Relaxed structures from a DFT study of S on Hf's site in free-standing monolayer 1T-HfS2

They can include metastable forms and reference structures, such as a clean host or a free molecule. Learned potentials proposed many of the starting structures, and made any amorphous part.

A slab (Hf35S73, charge -1, net moment 1 μB), relaxed in r2SCAN+rVV10:
108
Lattice="21.7999 0 0 -10.8999 18.8793 0 0 0 19" pbc="T T F"
S -10.688 18.75 7.755
S 19.698 1.217 8.116
S 1.794 7.323 8.135
S 5.441 7.326 8.112
S 9.079 7.344 8.135
S 3.629 10.491 8.113
S 7.276 10.504 8.112
S 5.456 13.665 8.134
S 1.964 0.923 8.161
S 9.064 1.03 8.203
S 12.701 1.05 8.19
S 16.333 1.056 8.218
S 3.566 4.111 8.205
S 0 4.156 8.227
S 7.24 4.16 8.167
S 10.886 4.188 8.168
S 14.523 4.202 8.188
S 18.152 4.208 8.219
S -1.832 7.337 8.173
S 12.716 7.357 8.169
S 16.341 7.355 8.191
S -3.638 10.497 8.196
S -0.014 10.489 8.152
S 10.918 10.528 8.168
S 14.54 10.514 8.204
S -1.824 13.639 8.205
S 1.81 13.647 8.152
S 9.125 13.734 8.206
S 11.089 16.707 8.163
S -0.01 16.781 8.195
S 3.631 16.798 8.172
S 7.305 16.803 8.226
S 5.389 0.967 8.294
S -5.437 13.651 8.26
S 12.758 13.727 8.297
S -3.641 16.761 8.259
S -7.237 16.762 8.388
Hf 3.625 6.261 9.539
Hf 5.449 9.441 9.544
Hf 7.292 12.612 9.539
Hf 10.911 0.003 9.64
Hf 14.558 0.021 9.631
Hf 5.401 3.11 9.613
Hf 9.066 3.145 9.612
Hf 12.713 3.149 9.615
Hf 16.36 3.141 9.627
Hf -0.028 6.283 9.602
Hf 7.252 6.282 9.562
Hf 10.892 6.297 9.58
Hf 14.529 6.294 9.616
Hf 18.161 6.261 9.632
Hf -1.819 9.429 9.614
Hf 1.821 9.427 9.56
Hf 16.353 9.428 9.642
Hf 9.085 9.457 9.563
Hf 12.709 9.454 9.614
Hf 0.015 12.578 9.597
Hf 3.648 12.59 9.559
Hf 10.907 12.644 9.615
Hf 1.827 15.741 9.613
Hf 5.449 15.764 9.6
Hf 7.271 0.006 9.668
Hf 18.235 0.002 9.736
Hf -1.782 3.089 9.739
Hf -3.62 12.568 9.664
Hf 14.532 12.576 9.671
Hf -5.398 15.705 9.749
Hf -1.793 15.73 9.663
Hf 1.7 3.137 9.797
Hf 9.038 15.841 9.798
Hf -7.261 18.77 9.947
Hf -8.982 15.776 9.952
S 5.436 5.257 11.009
S 9.063 5.261 11.021
S 12.689 5.259 11.042
S 0.022 8.396 11.027
S 3.643 8.381 10.979
S 7.256 8.396 10.985
S 10.875 8.398 11.022
S 1.844 11.523 11.006
S 5.464 11.534 10.979
S 9.064 11.542 11.01
S 3.641 14.664 11.025
S -0.025 2.108 11.084
S 3.625 2.122 11.136
S 7.264 2.117 11.074
S 10.887 2.111 11.058
S 14.507 2.111 11.07
S 18.121 2.124 11.141
S -1.826 5.297 11.079
S 1.817 5.289 11.063
S 16.325 5.26 11.071
S -3.629 8.403 11.062
S 14.515 8.395 11.059
S -5.433 11.516 11.095
S -1.779 11.519 11.062
S 12.699 11.528 11.076
S -3.564 14.645 11.137
S 0.035 14.661 11.062
S 7.229 14.662 11.062
S 10.875 14.677 11.14
S -1.791 17.827 11.092
S 1.809 17.821 11.061
S 5.402 17.813 11.077
S 9.064 17.848 11.082
S -7.176 14.607 11.22
S -9.029 17.798 11.245
S -5.341 17.791 11.217

A slab (Hf35S73, charge -1, net moment 1 μB), relaxed in HSE06:
108
Lattice="21.8967 0 0 -10.9484 18.9631 0 0 0 19" pbc="T T F"
S 19.903 1.183 7.819
S 16.302 1.087 7.927
S 0.032 4.226 8
S 14.547 4.234 8.004
S 18.204 4.261 7.956
S -1.807 7.392 8.007
S 1.837 7.375 8.045
S 12.747 7.393 8.043
S 16.397 7.405 8.006
S 0.011 10.544 8.046
S -3.643 10.556 8.043
S 5.482 13.678 8.042
S 7.326 16.79 7.983
S 3.626 16.863 8.031
S 1.925 1.01 8.134
S 5.495 1.023 8.146
S 9.115 1.046 8.112
S 12.745 1.052 8.062
S 3.664 4.202 8.077
S 7.295 4.205 8.09
S 10.923 4.216 8.066
S 5.477 7.372 8.065
S 9.114 7.382 8.071
S 3.655 10.531 8.052
S 7.305 10.535 8.062
S 10.944 10.561 8.088
S 14.587 10.556 8.057
S -5.462 13.725 8.109
S -1.82 13.711 8.083
S 1.823 13.701 8.054
S 9.152 13.678 8.065
S -3.651 16.857 8.136
S -0.01 16.86 8.086
S 12.772 13.773 8.179
S -7.314 16.805 8.212
S 10.991 16.937 8.247
Hf 18.22 0.099 9.181
Hf -1.788 3.108 9.395
Hf 16.429 3.202 9.39
Hf -3.629 6.303 9.402
Hf 14.597 6.332 9.443
Hf 5.457 15.834 9.429
Hf 10.936 0.01 9.526
Hf 14.59 0.016 9.492
Hf 1.756 3.041 9.5
Hf 5.435 3.143 9.525
Hf 9.107 3.157 9.525
Hf 12.767 3.165 9.478
Hf 0.004 6.279 9.469
Hf 3.616 6.263 9.496
Hf 7.281 6.308 9.504
Hf 10.938 6.316 9.493
Hf 5.454 9.447 9.493
Hf -5.459 9.475 9.463
Hf -1.819 9.465 9.465
Hf 1.823 9.459 9.484
Hf 9.124 9.476 9.512
Hf 12.777 9.48 9.491
Hf -7.281 12.644 9.499
Hf -3.643 12.639 9.511
Hf 0.001 12.631 9.495
Hf 3.645 12.64 9.474
Hf 7.276 12.602 9.494
Hf 9.065 15.701 9.496
Hf -1.815 15.808 9.547
Hf 1.821 15.805 9.497
S 10.737 18.601 9.505
Hf 3.585 0.005 9.605
Hf 7.273 0.008 9.59
Hf 10.985 12.642 9.56
Hf -5.442 15.828 9.603
Hf -9.024 15.828 9.814
S 18.209 2.068 10.783
S -1.862 5.273 10.849
S 5.54 17.946 10.813
S 9.167 17.983 10.754
S 10.963 2.122 10.947
S 14.616 2.131 10.882
S -0.089 2.178 10.871
S 1.807 5.278 10.919
S 5.47 5.279 10.947
S 9.126 5.282 10.943
S 12.783 5.28 10.905
S 16.423 5.268 10.856
S -3.652 8.418 10.879
S -0.006 8.422 10.901
S 3.647 8.432 10.924
S 7.293 8.431 10.935
S 10.953 8.43 10.933
S 14.605 8.422 10.902
S -5.461 11.563 10.928
S -1.809 11.568 10.923
S 1.837 11.585 10.917
S 5.471 11.594 10.924
S 9.103 11.586 10.945
S 0.03 14.735 10.946
S 3.674 14.758 10.899
S 7.268 14.763 10.924
S 1.848 17.909 10.932
S 3.646 2.142 10.998
S 7.307 2.132 10.985
S 12.79 11.571 10.958
S -3.605 14.715 10.987
S 10.877 14.737 11.009
S -5.41 17.894 11.039
S -1.785 17.902 10.984
S -7.208 14.659 11.066
S -8.925 17.824 11.181

A slab (Hf35S73, charge -2), relaxed in r2SCAN+rVV10:
108
Lattice="21.7999 0 0 -10.8999 18.8793 0 0 0 19" pbc="T T F"
S 19.842 1.127 7.641
S 3.625 10.469 7.648
S 9.069 1.044 7.732
S 12.698 1.052 7.675
S 16.308 1.055 7.655
S 7.231 4.16 7.741
S 10.877 4.204 7.684
S 14.516 4.218 7.658
S 18.161 4.22 7.681
S -1.809 7.328 7.692
S 1.805 7.299 7.687
S 5.436 7.307 7.675
S 9.072 7.356 7.683
S 12.708 7.383 7.683
S 16.348 7.373 7.692
S -3.638 10.51 7.716
S -0.01 10.476 7.676
S 7.271 10.487 7.657
S 10.911 10.559 7.723
S 14.533 10.551 7.744
S -1.836 13.639 7.729
S 1.802 13.63 7.664
S 5.444 13.638 7.651
S 9.121 13.698 7.733
S 10.99 16.7 7.675
S -0.019 16.775 7.699
S 3.617 16.781 7.659
S 7.277 16.752 7.687
S 0.064 4.134 7.765
S 3.584 4.071 7.806
S -5.453 13.693 7.82
S -3.664 16.765 7.816
S 5.382 0.974 7.942
S 12.74 13.796 7.899
S 1.933 0.812 7.966
S -7.257 16.856 8.052
S -10.404 18.374 8.851
Hf 10.917 0.003 9.139
Hf 14.567 0.012 9.112
Hf 18.25 0.018 9.087
Hf 20.012 3.023 9.138
Hf 16.371 3.137 9.073
Hf 12.724 3.151 9.096
Hf 3.614 6.23 9.113
Hf 7.254 6.284 9.124
Hf 10.9 6.309 9.107
Hf 14.54 6.305 9.101
Hf 18.175 6.253 9.132
Hf -1.822 9.417 9.132
Hf 1.814 9.405 9.1
Hf 5.442 9.427 9.093
Hf 9.089 9.47 9.116
Hf 12.716 9.48 9.138
Hf 0.004 12.572 9.117
Hf 3.639 12.578 9.081
Hf 7.28 12.604 9.073
Hf 1.818 15.734 9.114
Hf 5.434 15.765 9.105
Hf 7.28 0.004 9.221
Hf 5.422 3.106 9.239
Hf 9.08 3.148 9.154
Hf -0.028 6.238 9.156
Hf -5.456 9.451 9.152
Hf -3.637 12.577 9.198
Hf -7.3 12.651 9.237
Hf 10.917 12.68 9.191
Hf -1.806 15.735 9.185
Hf 9.005 15.809 9.296
Hf 1.707 3.066 9.401
Hf -5.437 15.714 9.361
Hf -9.113 15.999 9.537
Hf -7.231 18.791 9.736
S 14.524 2.113 10.537
S 16.325 5.242 10.545
S 12.711 5.256 10.538
S 3.636 8.381 10.532
S 7.26 8.405 10.54
S 1.833 11.518 10.531
S 5.446 11.528 10.515
S 3.627 14.661 10.533
S 5.411 17.823 10.541
S 10.923 2.111 10.567
S 18.111 2.098 10.568
S -1.844 5.255 10.576
S 1.812 5.291 10.632
S 5.453 5.284 10.597
S 9.09 5.269 10.564
S -3.635 8.392 10.567
S 0.008 8.388 10.558
S 10.887 8.403 10.556
S 14.52 8.391 10.569
S -5.434 11.516 10.625
S -1.783 11.513 10.582
S 12.69 11.534 10.633
S 9.051 11.55 10.563
S 7.187 14.644 10.578
S 0.039 14.658 10.574
S -1.738 17.822 10.62
S 1.826 17.82 10.552
S 8.966 17.8 10.602
S -0.069 2.131 10.669
S 7.321 2.122 10.652
S -3.547 14.637 10.684
S 10.828 14.72 10.715
S 3.659 2.189 10.823
S -7.22 14.633 10.764
S -5.201 17.784 10.837
S -8.528 17.596 11.359

A slab (Hf35S73, charge -2), relaxed in r2SCAN+rVV10:
108
Lattice="21.7999 0 0 -10.8999 18.8793 0 0 0 19" pbc="T T F"
S 19.54 1.305 7.829
S 2.069 0.876 7.965
S 3.619 4.112 8.045
S 0.006 4.173 8.005
S 1.8 7.333 8.003
S 5.455 7.325 8.001
S 3.628 10.492 8.008
S 7.283 10.493 8.002
S 5.45 13.654 8.004
S 9.149 13.689 8.046
S 11.175 16.647 7.968
S 7.29 16.788 8.005
S 12.67 1.056 8.124
S 16.23 1.085 8.057
S 7.26 4.156 8.084
S 10.878 4.192 8.109
S 14.481 4.226 8.101
S 18.075 4.282 8.057
S 9.089 7.339 8.054
S -1.849 7.356 8.067
S 12.709 7.362 8.109
S 16.32 7.379 8.124
S -3.643 10.507 8.144
S -0.02 10.496 8.073
S 10.93 10.514 8.085
S 1.8 13.648 8.073
S -0.021 16.781 8.144
S 3.606 16.803 8.067
S -10.7 18.762 8.091
S 5.429 0.961 8.207
S 9.067 1.026 8.154
S 14.545 10.514 8.155
S -5.426 13.648 8.221
S -1.828 13.641 8.163
S 12.782 13.697 8.209
S -3.633 16.753 8.221
S -7.205 16.745 8.31
Hf 18.239 0.045 9.444
Hf 19.98 3.063 9.444
Hf 3.611 6.237 9.407
Hf 5.451 9.44 9.431
Hf 7.305 12.635 9.407
Hf 14.562 0.017 9.543
Hf 1.693 3.054 9.546
Hf 5.396 3.104 9.515
Hf 16.349 3.147 9.493
Hf -0.025 6.245 9.455
Hf 7.246 6.281 9.467
Hf 10.888 6.3 9.522
Hf 18.166 6.26 9.542
Hf -1.812 9.417 9.537
Hf 1.824 9.414 9.457
Hf 9.083 9.464 9.468
Hf 0.02 12.575 9.537
Hf 3.66 12.594 9.458
Hf 10.91 12.653 9.516
Hf 1.839 15.741 9.537
Hf 5.481 15.779 9.454
Hf 9.105 15.888 9.545
Hf 7.263 0.003 9.625
Hf 10.911 0.002 9.591
Hf 9.061 3.143 9.554
Hf 12.708 3.147 9.551
Hf 14.528 6.3 9.552
Hf -5.446 9.429 9.591
Hf 12.709 9.46 9.554
Hf -7.27 12.588 9.626
Hf -3.619 12.567 9.629
Hf -1.792 15.73 9.63
Hf -5.409 15.711 9.714
Hf -9.011 15.792 9.837
Hf -7.285 18.787 9.834
S -0.049 2.088 10.829
S 9.067 17.877 10.83
S 18.134 2.117 10.941
S -1.812 5.246 10.914
S 1.811 5.231 10.877
S 5.422 5.261 10.902
S 0.035 8.359 10.913
S 3.647 8.363 10.861
S 7.249 8.4 10.888
S 1.865 11.509 10.914
S 5.481 11.539 10.861
S 9.055 11.553 10.903
S 3.678 14.67 10.913
S 7.276 14.695 10.877
S 5.451 17.825 10.914
S 3.604 2.144 11.016
S 7.253 2.129 11.011
S 10.886 2.116 11.006
S 14.52 2.115 10.979
S 16.328 5.247 10.98
S 9.05 5.27 10.953
S 12.686 5.262 10.983
S -3.618 8.392 10.993
S 10.861 8.407 10.953
S 14.51 8.394 11.007
S -1.763 11.504 11.004
S 12.683 11.533 11.012
S 0.056 14.654 11.004
S 10.844 14.686 11.017
S 1.823 17.816 10.993
S -5.431 11.512 11.053
S -3.561 14.642 11.102
S -1.786 17.828 11.053
S -7.199 14.612 11.154
S -9.015 17.791 11.171
S -5.354 17.809 11.153

A slab (Hf35S73, charge -2), relaxed in r2SCAN+rVV10:
108
Lattice="21.7999 0 0 -10.8999 18.8793 0 0 0 19" pbc="T T F"
S 19.839 1.128 7.647
S 1.812 7.347 7.647
S 1.93 1.01 7.671
S 12.689 1.032 7.717
S 16.322 1.037 7.701
S 3.598 4.13 7.729
S 7.215 4.148 7.728
S 0.029 4.198 7.684
S 10.863 4.179 7.7
S 14.502 4.194 7.675
S 18.136 4.225 7.662
S 5.456 7.34 7.658
S 9.069 7.343 7.691
S -1.827 7.355 7.659
S 12.697 7.354 7.695
S 16.335 7.353 7.683
S -3.638 10.508 7.704
S -0.004 10.506 7.668
S 3.648 10.508 7.655
S 7.291 10.518 7.684
S 10.912 10.534 7.749
S 14.529 10.499 7.739
S -1.827 13.651 7.741
S 1.823 13.653 7.694
S 5.48 13.667 7.704
S -0.019 16.775 7.738
S 3.648 16.781 7.717
S 9.033 1.015 7.76
S -5.451 13.666 7.821
S 9.164 13.74 7.817
S -3.681 16.754 7.829
S 7.348 16.754 7.782
S 5.325 0.945 7.901
S 12.746 13.727 7.946
S -7.326 16.731 8.05
S 11.162 16.799 7.973
S -10.213 18.701 8.853
Hf 12.711 3.133 9.122
Hf 16.37 3.13 9.088
Hf 20.011 3.063 9.089
Hf -0.036 6.29 9.1
Hf 3.624 6.271 9.068
Hf 7.243 6.272 9.12
Hf 10.886 6.283 9.119
Hf 14.534 6.282 9.109
Hf 18.173 6.256 9.116
Hf -1.818 9.436 9.116
Hf 1.826 9.438 9.081
Hf 16.356 9.421 9.145
Hf 5.456 9.452 9.097
Hf 9.085 9.453 9.133
Hf 0.014 12.589 9.129
Hf 3.661 12.604 9.115
Hf 7.311 12.634 9.125
Hf 10.887 -0.002 9.176
Hf 14.572 0.01 9.158
Hf 18.288 0.034 9.153
Hf 5.377 3.083 9.19
Hf 9.049 3.125 9.151
Hf 12.713 9.439 9.164
Hf -3.631 12.575 9.193
Hf 10.922 12.627 9.246
Hf 14.537 12.569 9.226
Hf -1.811 15.739 9.215
Hf 1.833 15.747 9.157
Hf 5.484 15.782 9.178
Hf -3.707 18.874 9.247
Hf 1.712 3.176 9.292
Hf -5.428 15.73 9.363
Hf 9.099 15.866 9.413
Hf -7.515 18.771 9.53
Hf -8.988 15.742 9.738
S 16.336 5.245 10.547
S -1.827 5.28 10.541
S 0.016 8.404 10.532
S 3.637 8.395 10.514
S 7.249 8.387 10.546
S 1.84 11.526 10.54
S 5.46 11.535 10.542
S 7.25 2.121 10.64
S 10.89 2.11 10.589
S 14.525 2.122 10.566
S 18.143 2.147 10.579
S -0.028 2.216 10.603
S 9.063 5.249 10.567
S 12.703 5.245 10.554
S 1.811 5.332 10.573
S 5.419 5.264 10.562
S -3.619 8.386 10.556
S 10.881 8.373 10.575
S 14.535 8.365 10.576
S -5.404 11.472 10.626
S -1.776 11.512 10.581
S 9.052 11.513 10.606
S 0.035 14.662 10.6
S 3.64 14.673 10.578
S 7.227 14.661 10.648
S -1.796 17.826 10.642
S 1.813 17.829 10.592
S 5.431 17.848 10.597
S 3.564 2.139 10.71
S 12.723 11.478 10.66
S -3.554 14.629 10.693
S 9.022 17.868 10.683
S -7.102 14.49 10.841
S 10.836 14.614 10.829
S -5.388 17.814 10.767
S -8.61 17.47 11.353

A slab (Hf35S73, charge -2), relaxed in HSE06:
108
Lattice="21.8967 0 0 -10.9484 18.9631 0 0 0 19" pbc="T T F"
S 19.918 1.139 7.642
S 14.567 4.213 7.646
S 18.22 4.242 7.64
S -1.834 7.388 7.625
S 1.822 7.377 7.617
S 5.481 7.371 7.631
S 16.407 7.387 7.649
S -0.002 10.555 7.63
S 3.667 10.557 7.62
S 1.938 0.984 7.698
S 9.067 1.019 7.742
S 12.744 1.037 7.69
S 16.397 1.04 7.683
S 3.611 4.141 7.723
S 0.035 4.211 7.67
S 7.239 4.162 7.713
S 10.907 4.198 7.673
S 9.107 7.377 7.665
S 12.751 7.39 7.666
S -3.655 10.559 7.67
S 7.326 10.569 7.657
S 10.961 10.59 7.731
S 14.592 10.552 7.714
S -1.837 13.716 7.712
S 1.833 13.717 7.659
S 5.51 13.734 7.677
S -0.021 16.852 7.711
S 3.667 16.858 7.69
S -5.477 13.738 7.81
S 9.211 13.812 7.813
S -3.705 16.829 7.822
S 7.392 16.83 7.774
S 5.337 0.943 7.911
S 12.804 13.801 7.954
S 11.245 16.902 8.02
S -7.363 16.802 8.074
S -10.247 18.788 8.893
Hf 3.64 6.301 9.041
Hf 1.835 9.481 9.041
Hf 10.935 0 9.148
Hf 14.635 0.012 9.13
Hf 18.368 0.039 9.143
Hf 9.087 3.141 9.126
Hf 12.767 3.149 9.09
Hf 16.443 3.147 9.061
Hf 20.099 3.078 9.077
Hf -0.038 6.321 9.069
Hf 7.274 6.3 9.092
Hf 10.934 6.312 9.087
Hf 14.598 6.311 9.072
Hf 18.253 6.286 9.08
Hf -1.825 9.48 9.075
Hf 5.481 9.496 9.063
Hf 9.125 9.496 9.103
Hf 12.769 9.482 9.134
Hf 16.43 9.464 9.108
Hf 0.015 12.646 9.089
Hf 3.679 12.662 9.076
Hf 7.345 12.693 9.099
Hf 1.842 15.819 9.122
Hf 5.396 3.096 9.185
Hf -3.645 12.631 9.161
Hf 14.605 12.622 9.21
Hf 10.97 12.686 9.238
Hf -1.817 15.809 9.189
Hf 5.507 15.855 9.153
Hf -3.722 18.959 9.236
Hf 1.715 3.197 9.293
Hf -5.447 15.798 9.368
Hf 9.133 15.943 9.419
Hf -7.54 18.846 9.554
Hf -9.01 15.798 9.772
S 14.586 2.134 10.533
S -1.838 5.319 10.509
S 5.443 5.296 10.537
S 9.105 5.276 10.534
S 12.76 5.27 10.516
S 16.407 5.274 10.51
S 1.819 5.374 10.549
S -3.632 8.428 10.514
S 0.017 8.448 10.49
S 3.652 8.438 10.476
S 7.28 8.427 10.511
S 10.929 8.409 10.54
S 14.602 8.402 10.538
S -1.779 11.563 10.539
S 1.85 11.579 10.496
S 5.482 11.588 10.505
S 3.654 14.736 10.541
S 7.289 2.135 10.622
S 10.94 2.121 10.556
S 18.216 2.164 10.559
S -0.034 2.265 10.607
S -5.419 11.516 10.593
S 12.783 11.521 10.637
S 9.087 11.561 10.58
S 0.04 14.724 10.562
S 7.249 14.722 10.627
S -1.796 17.903 10.616
S 1.82 17.906 10.558
S 5.443 17.926 10.571
S 3.578 2.157 10.71
S -3.556 14.686 10.671
S 9.025 17.937 10.694
S -7.111 14.53 10.843
S 10.879 14.671 10.829
S -5.393 17.892 10.768
S -8.6 17.518 11.383

A slab (Hf35S73, charge -2), relaxed in HSE06:
108
Lattice="21.8967 0 0 -10.9484 18.9631 0 0 0 19" pbc="T T F"
S 19.613 1.318 7.797
S 2.078 0.848 7.977
S 16.29 1.09 8.02
S 3.634 4.125 8.025
S 0.008 4.196 7.977
S 18.149 4.311 8.02
S -1.858 7.394 8.038
S 1.806 7.368 7.976
S 5.476 7.359 7.973
S 9.124 7.374 8.024
S -0.021 10.546 8.048
S 3.641 10.54 7.98
S 7.314 10.541 7.973
S 1.805 13.709 8.048
S 5.471 13.716 7.976
S 9.192 13.753 8.024
S 11.253 16.74 7.977
S 3.617 16.875 8.039
S 7.319 16.858 7.977
S 9.101 1.029 8.134
S 12.718 1.061 8.094
S 7.285 4.172 8.061
S 10.919 4.211 8.078
S 14.538 4.249 8.066
S 12.761 7.401 8.078
S 16.388 7.418 8.093
S -3.66 10.558 8.121
S 10.978 10.568 8.061
S 14.608 10.567 8.134
S -1.839 13.704 8.145
S -0.025 16.854 8.121
S -10.725 18.835 8.126
S 5.443 0.956 8.208
S -5.45 13.715 8.213
S 12.842 13.772 8.208
S -3.654 16.825 8.213
S -7.235 16.819 8.326
Hf 18.312 0.052 9.399
Hf 20.059 3.078 9.4
Hf -0.029 6.273 9.424
Hf 3.623 6.261 9.375
Hf 7.273 6.311 9.435
Hf 1.831 9.455 9.428
Hf 5.472 9.483 9.4
Hf 9.119 9.509 9.435
Hf 3.676 12.65 9.428
Hf 7.338 12.695 9.374
Hf 5.501 15.852 9.424
Hf 14.622 0.019 9.508
Hf 1.692 3.067 9.525
Hf 5.418 3.117 9.497
Hf 9.099 3.16 9.526
Hf 12.761 3.164 9.515
Hf 16.419 3.163 9.45
Hf 10.932 6.331 9.486
Hf 14.589 6.329 9.515
Hf 18.243 6.291 9.508
Hf -1.821 9.46 9.508
Hf 12.761 9.503 9.526
Hf 0.021 12.63 9.51
Hf 10.958 12.713 9.497
Hf 1.846 15.81 9.508
Hf 9.138 15.965 9.524
Hf 7.299 0.002 9.609
Hf 10.958 0.003 9.563
Hf 16.425 9.471 9.562
Hf -3.633 12.621 9.609
Hf 14.596 12.641 9.609
Hf -1.799 15.799 9.609
Hf -5.428 15.776 9.716
Hf -9.039 15.858 9.855
Hf -7.305 18.862 9.855
S -0.063 2.127 10.804
S 1.817 5.26 10.844
S 3.662 8.402 10.826
S 5.503 11.591 10.826
S 7.302 14.759 10.844
S 9.075 17.954 10.805
S 14.581 2.129 10.937
S 18.204 2.132 10.899
S -1.828 5.275 10.875
S 5.444 5.289 10.871
S 9.088 5.297 10.917
S 12.738 5.288 10.942
S 16.395 5.271 10.937
S 0.033 8.398 10.88
S 7.28 8.439 10.852
S 10.905 8.444 10.917
S 1.873 11.561 10.882
S 9.09 11.604 10.87
S 3.692 14.735 10.88
S 5.466 17.909 10.875
S 7.287 2.143 10.986
S 10.933 2.129 10.971
S 3.614 2.165 10.999
S -3.636 8.431 10.958
S 14.571 8.43 10.971
S -5.454 11.558 11.028
S -1.769 11.553 10.976
S 12.735 11.581 10.986
S 0.059 14.718 10.976
S 10.881 14.751 10.998
S -1.788 17.908 11.028
S 1.829 17.897 10.959
S -3.566 14.701 11.087
S -7.219 14.66 11.154
S -9.02 17.85 11.203
S -5.357 17.884 11.154

A slab (Hf35S73, charge +1, net moment 1 μB), relaxed in HSE06:
108
Lattice="21.8967 0 0 -10.9484 18.9631 0 0 0 19" pbc="T T F"
S 19.88 1.118 7.628
S 16.301 1.067 7.914
S 18.203 4.269 7.896
S 0.17 4.32 7.976
S -1.828 7.419 8.04
S 7.326 16.699 7.966
S 3.593 16.84 8.023
S 12.724 1.054 8.101
S 14.579 4.219 8.072
S 1.892 7.412 8.102
S 16.412 7.384 8.098
S 3.667 10.519 8.114
S -3.682 10.565 8.124
S -0.014 10.556 8.088
S 9.12 13.526 8.138
S 5.471 13.618 8.076
S -1.875 13.723 8.141
S 1.79 13.691 8.08
S -0.062 16.866 8.123
S 9.064 1.06 8.197
S 7.301 4.21 8.236
S 10.934 4.214 8.171
S 3.783 4.274 8.151
S 5.526 7.379 8.168
S 9.135 7.362 8.212
S 12.763 7.373 8.169
S 7.316 10.473 8.162
S 10.952 10.52 8.227
S 14.574 10.54 8.186
S -5.527 13.754 8.219
S 10.926 16.575 8.157
S -3.735 16.88 8.226
S 12.748 13.76 8.329
S 5.323 1.024 8.374
S -7.417 16.954 8.434
S 1.507 1.169 8.681
Hf 18.213 0.024 9.097
Hf -1.803 3.137 9.069
S 10.424 18.23 9.249
Hf 16.441 3.154 9.418
Hf -0.016 6.369 9.443
Hf 5.405 15.785 9.406
Hf 12.784 3.144 9.546
Hf -3.624 6.31 9.47
Hf 14.619 6.303 9.541
Hf -1.838 9.502 9.52
Hf 1.801 9.511 9.521
Hf 3.609 12.639 9.505
Hf -0.033 12.656 9.531
Hf 8.97 15.536 9.53
Hf 1.784 15.8 9.506
Hf 3.637 18.947 9.482
Hf 10.929 -0.001 9.572
Hf 9.14 3.157 9.636
Hf 2.001 3.465 9.591
Hf 10.971 6.3 9.628
Hf 3.716 6.438 9.602
Hf 12.787 9.448 9.635
Hf 5.476 9.487 9.597
Hf 16.425 9.472 9.569
Hf 7.243 12.54 9.581
Hf -3.673 12.647 9.59
Hf 14.585 12.629 9.631
Hf -1.854 15.818 9.6
Hf 7.259 0.018 9.66
Hf 5.515 3.161 9.719
Hf 7.331 6.313 9.666
Hf 9.139 9.446 9.661
Hf 10.969 12.581 9.7
Hf -5.489 15.819 9.705
Hf -9.075 15.812 9.984
Hf -7.369 18.942 10.047
S 0.262 1.773 10.292
S 18.411 2.035 10.651
S 9.063 17.833 10.749
S -1.789 5.108 10.76
S 5.562 17.931 10.763
S 14.683 2.085 10.904
S 16.488 5.197 10.902
S -3.623 8.374 10.946
S -0.019 8.433 10.935
S 3.645 14.766 10.912
S 1.849 17.9 10.946
S 10.994 2.093 11.02
S 12.827 5.232 11.005
S 1.789 5.415 11.03
S 14.635 8.38 11.017
S 3.621 8.482 11.026
S -5.46 11.552 11.03
S -1.827 11.583 10.982
S 1.804 11.606 10.96
S 5.414 11.589 11.011
S 7.177 14.703 10.969
S 0.003 14.75 10.979
S -1.815 17.909 11.039
S 7.334 2.116 11.112
S 5.471 5.334 11.083
S 9.153 5.259 11.08
S 7.281 8.438 11.069
S 10.968 8.399 11.077
S 12.782 11.547 11.099
S 9.07 11.562 11.071
S -3.642 14.737 11.062
S 10.79 14.721 11.101
S 3.634 2.283 11.173
S -7.243 14.662 11.19
S -5.415 17.894 11.218
S -9.065 17.801 11.372
